Relaxed point defects in ZnGaGeN3 (Cc)

Each is one defect in a periodic cell, named by the atoms that it adds and removes. Nearby atoms may have rearranged, and its site needn't be the most stable one. Unless it was free, the lattice is the bulk crystal's, which may come from another functional.

One interstitial Ge atom (Ga12Ge13N36Zn12, charge +2), loosely relaxed in r2SCAN:
73
Lattice="-9.5595 0 -0.0206 -4.7797 -8.2923 -0.0103 -0.0138 0 10.335" pbc="T T T"
Ge -11.189 -6.429 -0.014
Zn -4.763 -6.414 0.019
Ge -6.361 -3.652 -0.015
Ga -3.198 -3.679 0.016
Zn -9.564 -3.647 0.012
Ga -7.985 -0.901 0.015
Ge -1.579 -0.917 -0.001
Ge -3.925 -0.145 0.965
N -11.238 -6.357 1.881
N -6.447 -3.574 1.88
N -7.85 -0.895 1.948
N -1.611 -0.877 1.948
N -4.82 -6.543 2.023
N -7.869 -6.44 1.952
N -9.597 -3.797 2.013
N -3.087 -3.673 1.96
N -4.812 -0.989 2.343
Ga -12.775 -7.373 2.596
Ge -6.338 -7.375 2.595
Ge -11.152 -4.595 2.563
Ga -7.979 -4.593 2.602
Zn -4.789 -4.625 2.588
Zn -9.521 -1.884 2.597
Ge -6.425 -1.849 2.619
Zn -9.667 -7.181 2.842
Ga -3.118 -1.941 2.753
N -6.455 -7.456 4.471
N -12.647 -7.375 4.525
N -11.226 -4.695 4.451
N -7.872 -4.622 4.528
N -6.469 -1.933 4.504
N -4.826 -4.51 4.587
N -3.069 -1.874 4.649
N -9.594 -1.754 4.593
N -9.608 -7.25 4.758
Ge -6.376 -3.708 5.134
Ge -11.194 -6.428 5.187
Ga -7.948 -6.42 5.207
Zn -4.779 -6.423 5.186
Zn -9.562 -3.667 5.181
Ga -3.204 -3.729 5.191
Ga -8.005 -0.899 5.169
Zn -4.784 -0.915 5.178
Ge -1.557 -0.917 5.169
N -6.467 -3.648 7.018
N -1.655 -0.826 7.045
N -11.262 -6.369 7.07
N -7.856 -6.441 7.142
N -3.101 -3.748 7.11
N -7.922 -0.9 7.096
N -4.823 -6.546 7.187
N -9.621 -3.794 7.189
N -4.851 -1.064 7.265
Zn -9.574 -7.328 7.612
Ge -6.495 -1.907 7.641
Ga -3.118 -1.93 7.626
Ge -6.357 -7.373 7.734
Ge -11.161 -4.617 7.748
Ga -8.003 -4.612 7.747
Ga -12.788 -7.381 7.766
Zn -4.8 -4.64 7.78
Zn -9.584 -1.874 7.771
Zn -4.825 -0.998 9.349
N -6.422 -7.439 9.619
N -11.236 -4.688 9.64
N -6.532 -1.94 9.559
N -3.023 -1.922 9.585
N -12.658 -7.379 9.7
N -7.875 -4.553 9.686
N -9.626 -7.233 9.766
N -4.838 -4.488 9.787
N -9.61 -1.732 9.776
Ga -7.895 -6.326 10.272

One interstitial Ge atom (Ga12Ge13N36Zn12, charge +3, atomic moments summing to 0.8 μB), loosely relaxed in r2SCAN:
73
Lattice="-9.5595 0 -0.0206 -4.7797 -8.2923 -0.0103 -0.0138 0 10.335" pbc="T T T"
Ge -11.183 -6.425 0.01
Zn -4.738 -6.41 0.013
Ga -3.189 -3.681 0.023
Zn -9.559 -3.649 0.008
Ga -7.97 -0.901 0.009
Ge -3.919 -0.027 1.015
N -7.912 -6.543 1.902
N -11.259 -6.356 1.896
N -6.461 -3.589 1.872
N -7.868 -0.898 1.943
N -1.72 -0.845 1.892
N -4.837 -6.549 2.015
N -9.618 -3.804 2.006
N -3.101 -3.682 1.963
N -4.799 -0.966 2.316
Ga -12.794 -7.375 2.604
Ge -6.337 -7.382 2.607
Ge -11.172 -4.596 2.58
Ga -8.007 -4.608 2.582
Zn -4.797 -4.633 2.593
Zn -9.54 -1.893 2.582
Ge -6.431 -1.849 2.597
Ga -3.148 -1.962 2.76
Zn -9.753 -7.188 2.903
N -6.463 -7.461 4.472
N -12.649 -7.375 4.529
N -11.231 -4.694 4.465
N -7.87 -4.637 4.503
N -6.457 -1.931 4.478
N -4.821 -4.515 4.587
N -3.078 -1.877 4.649
N -9.602 -1.75 4.568
N -9.614 -7.257 4.794
Ge -6.373 -3.71 5.115
Ge -11.205 -6.426 5.207
Ga -7.949 -6.421 5.216
Zn -4.78 -6.424 5.189
Zn -9.563 -3.667 5.17
Ga -3.209 -3.727 5.21
Ga -8.003 -0.902 5.156
Zn -4.786 -0.925 5.199
Ge -1.565 -0.925 5.168
N -6.463 -3.641 7
N -1.652 -0.83 7.045
N -11.249 -6.372 7.091
N -3.095 -3.738 7.132
N -7.911 -0.901 7.083
N -4.814 -6.545 7.19
N -7.853 -6.438 7.156
N -9.619 -3.793 7.177
N -4.841 -1.062 7.29
Zn -9.561 -7.347 7.58
Ge -6.488 -1.905 7.64
Ga -3.116 -1.921 7.647
Ge -6.345 -7.374 7.721
Ga -7.996 -4.596 7.727
Zn -9.57 -1.876 7.745
Ga -12.781 -7.385 7.766
Ge -11.153 -4.616 7.751
Zn -4.8 -4.637 7.772
Zn -4.817 -1 9.387
N -6.409 -7.445 9.613
N -11.217 -4.692 9.644
N -6.517 -1.934 9.561
N -3.024 -1.89 9.635
N -12.632 -7.381 9.7
N -7.864 -4.523 9.67
N -4.825 -4.487 9.781
N -9.583 -1.741 9.759
N -9.573 -7.259 9.869
Ga -7.841 -6.285 10.209
Ge -6.355 -3.643 10.314
Ge -1.551 -0.924 10.3

N in place of one Zn atom (Ga12Ge12N37Zn11, charge +1), loosely relaxed in r2SCAN:
72
Lattice="-9.5595 0 -0.0206 -4.7797 -8.2923 -0.0103 -0.0138 0 10.335" pbc="T T T"
Ge -11.185 -6.369 0.015
Ge -6.373 -3.821 0.007
Zn -9.515 -3.648 -0.019
Ga -8.049 -0.925 0.022
Zn -4.799 -0.94 0.001
N -4.621 -6.349 0.128
Ga -3.137 -3.73 0.055
N -4.69 -6.452 1.691
N -1.651 -0.831 1.822
N -7.867 -6.424 1.876
N -11.182 -6.315 1.892
N -6.43 -3.614 1.873
N -7.843 -0.886 1.925
N -9.572 -3.76 1.999
N -3.043 -3.653 1.976
N -4.814 -1.02 2.014
Ge -6.35 -7.345 2.385
Ga -12.69 -7.351 2.536
Zn -9.543 -7.393 2.579
Ge -11.113 -4.565 2.588
Ga -7.976 -4.614 2.576
Zn -4.737 -4.576 2.585
Zn -9.548 -1.84 2.571
Ge -6.36 -1.84 2.558
Ga -3.187 -1.824 2.587
N -6.404 -7.423 4.307
N -12.66 -7.354 4.472
N -11.22 -4.669 4.472
N -7.859 -4.605 4.506
N -6.457 -1.919 4.456
N -3.081 -1.838 4.517
N -9.616 -7.261 4.583
N -4.815 -4.504 4.577
N -9.579 -1.723 4.577
Ge -11.164 -6.437 5.139
Ga -7.97 -6.437 5.101
Ge -6.368 -3.686 5.136
Ge -1.581 -0.897 5.09
Zn -4.793 -6.424 5.167
Ga -3.203 -3.66 5.184
Zn -9.543 -3.646 5.163
Ga -7.978 -0.878 5.179
Zn -4.777 -0.893 5.175
N -11.309 -6.367 7.047
N -7.927 -6.449 7.036
N -6.45 -3.62 7.047
N -1.711 -0.853 6.977
N -3.14 -3.707 7.137
N -4.921 -6.575 7.169
N -9.619 -3.786 7.167
N -4.85 -1.035 7.183
N -7.88 -0.872 7.162
Zn -9.616 -7.397 7.716
Ge -6.48 -7.41 7.709
Ge -11.17 -4.601 7.711
Ga -8.004 -4.64 7.713
Zn -9.603 -1.853 7.7
Ge -6.391 -1.858 7.733
Ga -3.232 -1.864 7.742
Ga -12.879 -7.325 7.779
Zn -4.801 -4.703 7.78
N -6.797 -7.634 9.493
N -11.186 -4.659 9.608
N -6.464 -2.022 9.632
N -9.773 -7.319 9.737
N -7.874 -4.676 9.66
N -3.164 -1.961 9.691
N -9.64 -1.732 9.714
N -12.935 -7.09 9.878
N -4.697 -4.874 9.971
Ga -8.088 -6.504 10.274
Ge -1.673 -0.96 10.259

N in place of one Zn atom (Ga12Ge12N37Zn11, charge +3), loosely relaxed in r2SCAN:
72
Lattice="-9.5595 0 -0.0206 -4.7797 -8.2923 -0.0103 -0.0138 0 10.335" pbc="T T T"
Ge -11.117 -6.354 0.025
Ge -6.426 -3.786 0.048
Ga -3.065 -3.667 0.036
Zn -9.512 -3.648 -0.002
Zn -4.802 -0.94 0.017
Ga -8.035 -1.007 0.055
N -4.333 -6.166 0.253
N -4.62 -6.399 1.558
N -1.647 -0.841 1.842
N -7.89 -6.417 1.886
N -11.185 -6.327 1.889
N -3.065 -3.67 1.945
N -6.448 -3.615 1.897
N -7.853 -0.912 1.939
N -9.593 -3.766 2.002
N -4.82 -1.024 2.022
Ga -12.661 -7.398 2.543
Ge -6.51 -7.42 2.497
Zn -9.569 -7.409 2.616
Ge -11.13 -4.575 2.601
Ga -8.002 -4.61 2.616
Zn -4.764 -4.533 2.607
Zn -9.561 -1.859 2.615
Ge -6.361 -1.84 2.59
Ga -3.211 -1.847 2.61
N -6.443 -7.436 4.36
N -12.675 -7.36 4.465
N -11.235 -4.671 4.471
N -7.875 -4.609 4.531
N -6.461 -1.919 4.474
N -3.091 -1.846 4.529
N -9.625 -7.263 4.599
N -4.831 -4.508 4.574
N -9.593 -1.728 4.603
Ge -11.175 -6.437 5.135
Zn -4.803 -6.428 5.143
Ge -6.383 -3.685 5.145
Ge -1.593 -0.922 5.131
Ga -8.003 -6.424 5.162
Ga -3.213 -3.665 5.188
Zn -9.559 -3.65 5.181
Ga -7.989 -0.888 5.19
Zn -4.785 -0.894 5.19
N -11.305 -6.366 7.043
N -1.709 -0.846 7.012
N -4.92 -6.571 7.148
N -7.927 -6.45 7.086
N -3.138 -3.699 7.144
N -6.453 -3.617 7.056
N -9.619 -3.782 7.182
N -4.856 -1.032 7.195
N -7.886 -0.872 7.18
Zn -9.625 -7.401 7.712
Ge -6.464 -7.399 7.731
Ga -12.874 -7.317 7.716
Zn -4.803 -4.691 7.663
Ge -11.168 -4.6 7.695
Ga -8.005 -4.631 7.722
Zn -9.604 -1.853 7.71
Ge -6.393 -1.855 7.736
Ga -3.237 -1.854 7.738
N -6.631 -7.544 9.564
N -11.183 -4.661 9.605
N -6.449 -2.026 9.645
N -9.744 -7.325 9.738
N -7.87 -4.676 9.676
N -3.149 -1.915 9.692
N -9.633 -1.736 9.727
N -12.971 -7.02 9.897
N -4.685 -4.982 9.964
Ga -8.048 -6.511 10.274
Ge -1.644 -0.927 10.268

N in place of one Zn atom (Ga12Ge12N37Zn11, charge -1), loosely relaxed in r2SCAN:
72
Lattice="-9.5595 0 -0.0206 -4.7797 -8.2923 -0.0103 -0.0138 0 10.335" pbc="T T T"
Ge -6.406 -3.77 0.021
Ga -3.199 -3.723 0.042
N -4.411 -6.045 0.382
N -11.21 -6.348 1.833
N -4.725 -6.252 1.791
N -1.683 -0.802 1.834
N -7.897 -6.401 1.915
N -6.505 -3.569 1.9
N -7.906 -0.868 1.916
N -9.621 -3.768 1.999
N -3.073 -3.624 1.964
N -4.847 -1.014 1.998
Ge -6.356 -7.292 2.432
Zn -9.567 -7.378 2.539
Ga -12.765 -7.303 2.479
Ge -11.168 -4.594 2.536
Zn -9.6 -1.836 2.541
Ge -6.411 -1.803 2.548
Ga -8.017 -4.599 2.593
Zn -4.791 -4.462 2.647
Ga -3.207 -1.8 2.578
N -12.682 -7.365 4.437
N -6.438 -7.427 4.375
N -11.255 -4.678 4.431
N -6.467 -1.92 4.444
N -7.883 -4.604 4.53
N -3.105 -1.837 4.523
N -9.618 -7.262 4.558
N -4.842 -4.49 4.622
N -9.629 -1.739 4.552
Ge -11.177 -6.446 5.094
Ga -7.985 -6.442 5.138
Ga -8.008 -0.907 5.118
Ge -1.607 -0.895 5.114
Zn -4.797 -6.422 5.183
Zn -9.58 -3.655 5.159
Ge -6.394 -3.678 5.166
Ga -3.221 -3.661 5.194
Zn -4.798 -0.886 5.179
N -11.277 -6.375 6.972
N -7.907 -0.974 7.042
N -1.709 -0.855 7.006
N -7.893 -6.46 7.071
N -3.154 -3.709 7.141
N -6.453 -3.637 7.065
N -4.852 -6.59 7.18
N -9.639 -3.814 7.162
N -4.863 -1.034 7.186
Ga -12.792 -7.436 7.718
Ge -6.415 -7.399 7.746
Ge -11.196 -4.636 7.702
Ga -8.013 -4.645 7.739
Zn -9.603 -1.882 7.721
Ge -6.413 -1.86 7.74
Zn -9.613 -7.394 7.768
Ga -3.239 -1.863 7.759
Zn -4.808 -4.735 7.887
N -12.283 -7.707 9.461
N -6.606 -7.553 9.56
N -11.275 -4.727 9.587
N -6.434 -2.054 9.628
N -7.904 -4.644 9.679
N -3.132 -1.918 9.694
N -9.64 -1.794 9.737
N -9.6 -7.247 9.77
N -4.833 -4.705 10.04
Ge -11.223 -6.497 10.261
Ga -7.986 -6.466 10.306
Zn -9.604 -3.713 10.31
Ga -8.008 -0.972 10.3
Zn -4.817 -0.892 10.296
Ge -1.633 -0.937 10.269

N in place of one Zn atom (Ga12Ge12N37Zn11, charge -3), loosely relaxed in r2SCAN:
72
Lattice="-9.5595 0 -0.0206 -4.7797 -8.2923 -0.0103 -0.0138 0 10.335" pbc="T T T"
Ge -6.168 -3.986 0.036
Ga -3.347 -3.942 0.041
Ga -7.996 -0.919 -0.012
N -4.873 -5.486 0.694
N -11.227 -6.342 1.839
N -7.899 -6.425 1.927
N -6.515 -3.531 1.935
N -7.918 -0.842 1.949
N -1.649 -0.793 1.879
N -4.866 -6.339 2.008
N -9.599 -3.768 2
N -3.045 -3.617 1.984
N -4.843 -1.005 2.019
Ga -12.805 -7.29 2.479
Ge -6.382 -7.314 2.499
Ge -11.148 -4.586 2.53
Ge -6.425 -1.787 2.543
Zn -9.58 -7.385 2.561
Ga -7.986 -4.596 2.566
Zn -4.794 -4.423 2.638
Zn -9.574 -1.84 2.575
Ga -3.192 -1.8 2.554
N -6.449 -7.454 4.414
N -11.221 -4.701 4.426
N -6.475 -1.895 4.449
N -12.665 -7.37 4.456
N -7.882 -4.63 4.508
N -3.097 -1.831 4.506
N -9.613 -7.285 4.588
N -4.837 -4.469 4.644
N -9.615 -1.747 4.6
Ge -11.17 -6.461 5.121
Zn -4.792 -6.426 5.136
Ge -6.416 -3.656 5.138
Ga -3.179 -3.653 5.148
Ga -7.983 -6.449 5.161
Zn -9.561 -3.676 5.187
Ga -7.993 -0.899 5.188
Zn -4.793 -0.923 5.221
Ge -1.612 -0.926 5.168
N -11.246 -6.417 7.01
N -3.034 -3.733 7.04
N -6.534 -3.632 6.987
N -4.842 -6.673 7.122
N -7.88 -6.493 7.089
N -7.862 -0.972 7.113
N -1.726 -0.909 7.051
N -9.598 -3.848 7.19
N -4.847 -1.106 7.218
Zn -4.784 -4.781 7.618
Ge -11.162 -4.659 7.72
Zn -9.579 -1.898 7.747
Zn -9.573 -7.469 7.767
Ge -6.401 -7.45 7.754
Ga -12.781 -7.445 7.789
Ga -7.97 -4.67 7.776
Ge -6.38 -1.95 7.855
Ga -3.296 -2.013 7.902
N -4.801 -3.764 9.19
N -6.554 -7.556 9.572
N -12.574 -7.464 9.647
N -11.232 -4.743 9.61
N -7.832 -4.684 9.701
N -6.555 -1.985 9.718
N -9.592 -7.328 9.776
N -3.045 -1.94 9.807
N -9.613 -1.781 9.757
Ge -11.17 -6.518 10.262
Ga -7.954 -6.501 10.306
Zn -9.531 -3.701 10.302
Zn -4.816 -1.026 10.301
Ge -1.598 -0.943 10.3

N in place of one Zn atom (Ga12Ge12N37Zn11, charge -5), loosely relaxed in r2SCAN:
72
Lattice="-9.5595 0 -0.0206 -4.7797 -8.2923 -0.0103 -0.0138 0 10.335" pbc="T T T"
Ga -7.892 -6.469 0.038
Zn -9.528 -3.695 -0.002
Ga -8.043 -0.875 0.043
Zn -4.806 -0.938 0.016
Ge -1.597 -0.942 0.019
N -4.829 -5.23 0.235
N -4.829 -6.053 1.402
N -11.258 -6.381 1.879
N -6.478 -3.559 1.928
N -1.657 -0.836 1.898
N -7.784 -6.486 1.977
N -9.592 -3.807 2.023
N -3.069 -3.633 1.973
N -7.928 -0.869 1.98
N -4.839 -1.006 2.051
Ga -13.046 -7.27 2.494
Ge -6.045 -7.288 2.521
Ge -11.172 -4.616 2.52
Ge -6.427 -1.805 2.537
Zn -9.529 -7.369 2.569
Ga -7.952 -4.656 2.552
Zn -9.589 -1.851 2.615
Ga -3.185 -1.81 2.571
Zn -4.787 -4.552 2.666
N -11.232 -4.731 4.426
N -6.477 -1.931 4.442
N -12.654 -7.413 4.534
N -7.902 -4.671 4.5
N -3.108 -1.877 4.528
N -6.526 -7.51 4.569
N -9.623 -7.3 4.598
N -4.85 -4.525 4.658
N -9.625 -1.775 4.651
Ge -11.178 -6.495 5.135
Zn -4.828 -6.514 5.142
Ge -6.438 -3.694 5.115
Ga -3.192 -3.696 5.142
Ga -7.998 -6.49 5.195
Zn -9.568 -3.709 5.186
Ga -7.979 -0.937 5.237
Zn -4.806 -0.938 5.208
Ge -1.636 -0.949 5.221
N -6.596 -3.662 6.935
N -11.232 -6.426 7.034
N -3.01 -3.751 7.023
N -7.889 -6.507 7.136
N -1.711 -0.959 7.114
N -4.83 -6.705 7.167
N -9.598 -3.866 7.2
N -4.823 -1.062 7.2
N -7.799 -1.033 7.162
Zn -4.789 -4.832 7.643
Ge -11.159 -4.672 7.725
Ga -12.748 -7.501 7.79
Zn -9.575 -7.459 7.809
Ge -6.406 -7.48 7.776
Ga -7.977 -4.687 7.782
Zn -9.533 -1.916 7.773
Ge -6.223 -2.068 7.933
Ga -3.313 -2.029 7.898
N -4.923 -3.433 8.89
N -6.564 -7.566 9.593
N -12.564 -7.452 9.649
N -11.273 -4.707 9.614
N -7.822 -4.641 9.708
N -9.586 -7.252 9.819
N -6.585 -1.892 9.799
N -3.076 -1.901 9.814
N -9.628 -1.778 9.779
Ge -11.197 -6.485 10.309
Ge -6.181 -3.817 10.278
Ga -3.431 -3.828 10.287

N in place of one Zn atom (Ga12Ge12N37Zn11, charge +2, atomic moments summing to 0.8 μB), loosely relaxed in r2SCAN:
72
Lattice="-9.5595 0 -0.0206 -4.7797 -8.2923 -0.0103 -0.0138 0 10.335" pbc="T T T"
Ge -11.158 -6.363 0.017
Ge -6.41 -3.814 0.027
Zn -9.522 -3.654 -0.016
Ga -3.112 -3.7 0.039
Ga -8.046 -0.976 0.035
Zn -4.803 -0.942 0.008
N -4.449 -6.24 0.213
N -4.683 -6.447 1.636
N -1.651 -0.84 1.824
N -7.883 -6.423 1.872
N -11.19 -6.322 1.885
N -6.44 -3.62 1.883
N -7.85 -0.901 1.928
N -9.586 -3.765 1.995
N -3.058 -3.659 1.955
N -4.819 -1.024 2.014
Ge -6.402 -7.368 2.401
Ga -12.679 -7.375 2.536
Zn -9.552 -7.402 2.587
Ge -11.126 -4.57 2.586
Ga -7.994 -4.618 2.587
Zn -4.749 -4.557 2.597
Zn -9.558 -1.852 2.586
Ge -6.362 -1.843 2.569
Ga -3.195 -1.83 2.593
N -6.415 -7.425 4.308
N -12.667 -7.359 4.463
N -11.232 -4.672 4.465
N -7.867 -4.608 4.512
N -6.461 -1.92 4.461
N -3.084 -1.84 4.519
N -9.62 -7.264 4.584
N -4.822 -4.507 4.574
N -9.585 -1.725 4.585
Ge -11.169 -6.439 5.13
Ga -7.979 -6.437 5.113
Zn -4.798 -6.428 5.148
Ge -6.377 -3.687 5.135
Ge -1.586 -0.901 5.098
Ga -3.208 -3.661 5.181
Zn -9.554 -3.65 5.162
Ga -7.983 -0.884 5.182
Zn -4.782 -0.895 5.176
N -11.31 -6.367 7.041
N -6.456 -3.622 7.047
N -1.712 -0.845 6.988
N -7.923 -6.456 7.051
N -3.142 -3.703 7.137
N -4.918 -6.572 7.151
N -9.622 -3.788 7.164
N -4.854 -1.036 7.183
N -7.884 -0.872 7.17
Zn -9.62 -7.4 7.699
Ge -6.465 -7.402 7.718
Ga -12.879 -7.321 7.747
Zn -4.804 -4.699 7.717
Ge -11.172 -4.601 7.697
Ga -8.01 -4.641 7.707
Zn -9.606 -1.858 7.693
Ge -6.392 -1.86 7.728
Ga -3.234 -1.859 7.731
N -6.658 -7.559 9.548
N -11.195 -4.664 9.599
N -6.456 -2.033 9.633
N -9.764 -7.325 9.727
N -7.881 -4.68 9.657
N -3.155 -1.932 9.683
N -9.637 -1.742 9.709
N -12.968 -7.062 9.889
N -4.7 -4.926 9.973
Ga -8.074 -6.509 10.268
Ge -1.654 -0.946 10.26

N in place of one Zn atom (Ga12Ge12N37Zn11, charge -2, atomic moments summing to 0.7 μB), loosely relaxed in r2SCAN:
72
Lattice="-9.5595 0 -0.0206 -4.7797 -8.2923 -0.0103 -0.0138 0 10.335" pbc="T T T"
Ga -3.252 -3.797 0.012
N -4.895 -5.712 0.961
N -11.224 -6.362 1.843
N -7.885 -6.444 1.932
N -6.478 -3.558 1.869
N -7.893 -0.893 1.94
N -1.671 -0.845 1.871
N -9.596 -3.789 1.997
N -3.056 -3.646 1.954
N -4.832 -1.022 2.007
N -4.838 -6.57 2.072
Ga -12.73 -7.37 2.543
Ge -11.149 -4.607 2.53
Ge -6.398 -1.816 2.541
Zn -9.572 -7.395 2.555
Ge -6.431 -7.399 2.553
Ga -7.973 -4.615 2.552
Zn -4.784 -4.471 2.6
Zn -9.573 -1.862 2.564
Ga -3.2 -1.837 2.565
N -6.469 -7.481 4.449
N -11.229 -4.707 4.424
N -6.465 -1.923 4.44
N -12.648 -7.393 4.492
N -7.874 -4.634 4.495
N -3.1 -1.858 4.514
N -9.612 -7.287 4.58
N -4.837 -4.501 4.59
N -9.616 -1.751 4.585
Ge -11.161 -6.465 5.13
Zn -4.791 -6.448 5.141
Ge -6.401 -3.682 5.13
Ga -7.991 -6.453 5.166
Zn -9.56 -3.678 5.166
Ga -3.194 -3.68 5.158
Ga -7.992 -0.92 5.178
Zn -4.789 -0.92 5.203
Ge -1.613 -0.945 5.17
N -11.244 -6.392 7.013
N -6.507 -3.615 6.993
N -1.71 -0.885 7.047
N -4.845 -6.626 7.128
N -7.882 -6.469 7.089
N -3.066 -3.713 7.063
N -7.877 -0.944 7.099
N -9.608 -3.818 7.17
N -4.844 -1.07 7.206
Ge -6.397 -7.417 7.746
Zn -4.793 -4.736 7.679
Ge -11.166 -4.636 7.711
Zn -9.58 -1.881 7.749
Ga -12.788 -7.409 7.778
Zn -9.574 -7.427 7.778
Ga -7.986 -4.647 7.75
Ge -6.397 -1.893 7.786
Ga -3.253 -1.94 7.837
N -4.815 -3.937 9.378
N -6.545 -7.524 9.567
N -12.578 -7.437 9.637
N -11.225 -4.714 9.601
N -7.872 -4.641 9.683
N -6.556 -1.929 9.659
N -3.059 -1.896 9.75
N -9.586 -7.281 9.783
N -9.619 -1.756 9.759
Ge -11.177 -6.489 10.264
Ga -7.929 -6.462 10.311
Ge -6.331 -3.764 10.293
Zn -9.562 -3.677 10.304
Zn -4.804 -0.968 10.289
Ga -8.023 -0.878 10.315
Ge -1.605 -0.914 10.289

N in place of one Zn atom (Ga12Ge12N37Zn11, charge -4, atomic moments summing to 0.7 μB), loosely relaxed in r2SCAN:
72
Lattice="-9.5595 0 -0.0206 -4.7797 -8.2923 -0.0103 -0.0138 0 10.335" pbc="T T T"
Ga -7.908 -6.49 0.016
Zn -9.528 -3.703 -0.011
Zn -4.803 -0.974 0.001
Ga -8.028 -0.903 0.012
N -4.834 -5.355 0.431
N -4.793 -6.015 1.667
N -11.236 -6.369 1.859
N -6.491 -3.545 1.934
N -1.667 -0.843 1.88
N -7.813 -6.476 1.96
N -9.593 -3.799 2.016
N -3.067 -3.62 1.959
N -4.847 -1.005 2.041
N -7.931 -0.862 1.957
Ga -12.95 -7.275 2.46
Ge -6.163 -7.325 2.518
Ge -11.171 -4.605 2.512
Ge -6.435 -1.792 2.539
Zn -9.542 -7.374 2.566
Ga -7.962 -4.645 2.558
Zn -9.588 -1.85 2.593
Ga -3.194 -1.804 2.561
Zn -4.793 -4.388 2.723
N -11.237 -4.716 4.417
N -6.483 -1.916 4.446
N -6.508 -7.484 4.507
N -12.675 -7.386 4.478
N -7.898 -4.655 4.505
N -3.107 -1.859 4.518
N -9.628 -7.295 4.595
N -9.624 -1.763 4.627
N -4.852 -4.504 4.686
Ge -11.186 -6.479 5.119
Zn -4.823 -6.487 5.145
Ge -6.443 -3.674 5.137
Ga -8.002 -6.474 5.184
Zn -9.573 -3.697 5.179
Ga -3.184 -3.676 5.154
Ga -7.991 -0.915 5.214
Zn -4.807 -0.933 5.214
Ge -1.628 -0.938 5.195
N -11.241 -6.427 7.018
N -6.563 -3.661 6.969
N -3.016 -3.742 7.035
N -7.885 -6.509 7.121
N -7.809 -1.015 7.141
N -1.713 -0.939 7.085
N -4.83 -6.702 7.151
N -9.595 -3.865 7.19
N -4.827 -1.091 7.209
Zn -4.774 -4.822 7.619
Ge -11.157 -4.673 7.72
Ga -12.756 -7.488 7.794
Zn -9.577 -7.47 7.79
Ge -6.4 -7.47 7.773
Ga -7.977 -4.689 7.785
Zn -9.541 -1.914 7.752
Ge -6.273 -2.036 7.913
Ga -3.286 -2.012 7.888
N -4.878 -3.571 9.012
N -6.544 -7.562 9.594
N -11.263 -4.726 9.608
N -12.576 -7.458 9.657
N -7.826 -4.664 9.711
N -9.586 -7.287 9.8
N -6.574 -1.938 9.772
N -3.068 -1.917 9.799
N -9.625 -1.789 9.76
Ge -11.183 -6.502 10.289
Ge -6.183 -3.885 10.315
Ga -3.415 -3.877 10.298
Ge -1.608 -0.954 10.327

N in place of one Ga atom (Ga11Ge12N37Zn12, charge +2), loosely relaxed in r2SCAN:
72
Lattice="-9.5595 0 -0.0206 -4.7797 -8.2923 -0.0103 -0.0138 0 10.335" pbc="T T T"
Ga -7.962 -6.482 0.004
Zn -4.731 -6.493 0.017
Ge -6.372 -3.609 0.033
Ga -8.022 -0.908 -0.005
Zn -4.914 -0.854 0.032
Ge -1.571 -1.022 0.064
N -3.534 -3.377 0.193
N -3.253 -3.543 1.563
N -11.286 -6.364 1.799
N -7.892 -6.442 1.939
N -6.492 -3.579 1.891
N -7.908 -0.906 1.932
N -1.691 -0.84 1.915
N -4.859 -6.533 1.989
N -9.627 -3.768 1.952
N -4.883 -0.998 2.004
Ge -11.161 -4.626 2.415
Ga -12.801 -7.374 2.566
Zn -9.595 -7.361 2.573
Ge -6.402 -7.357 2.576
Ga -8.022 -4.626 2.589
Zn -4.851 -4.63 2.564
Zn -9.577 -1.871 2.606
Ge -6.422 -1.817 2.589
Ga -3.259 -1.765 2.581
N -11.285 -4.676 4.312
N -6.464 -7.466 4.467
N -12.686 -7.382 4.498
N -7.871 -4.622 4.517
N -6.469 -1.92 4.47
N -3.114 -1.871 4.494
N -9.623 -7.268 4.571
N -4.828 -4.505 4.557
N -9.627 -1.752 4.6
Ge -11.185 -6.446 5.076
Zn -9.578 -3.681 5.133
Ge -6.378 -3.69 5.136
Ga -3.21 -3.688 5.15
Ga -8 -6.445 5.168
Zn -4.802 -6.421 5.199
Ga -8.01 -0.911 5.166
Zn -4.793 -0.894 5.186
Ge -1.621 -0.943 5.154
N -11.247 -6.384 6.967
N -6.413 -3.623 7.047
N -7.877 -6.47 7.105
N -9.573 -3.818 7.137
N -3.057 -3.732 7.088
N -7.891 -0.927 7.102
N -1.719 -0.891 7.073
N -4.821 -1.055 7.22
N -4.857 -6.537 7.256
Ga -12.767 -7.388 7.709
Zn -9.579 -7.398 7.711
Ge -6.41 -7.419 7.737
Ge -11.111 -4.652 7.717
Ga -7.956 -4.643 7.724
Ga -3.247 -1.959 7.743
Zn -9.579 -1.903 7.716
Ge -6.401 -1.854 7.706
Zn -4.721 -4.611 7.767
N -6.5 -7.582 9.635
N -12.659 -7.39 9.648
N -11.095 -4.75 9.556
N -6.491 -1.914 9.61
N -9.59 -7.305 9.736
N -7.705 -4.679 9.668
N -9.632 -1.802 9.743
N -3.189 -2.198 9.888
N -4.517 -4.16 9.959
Ge -11.158 -6.444 10.235
Zn -9.545 -3.733 10.27
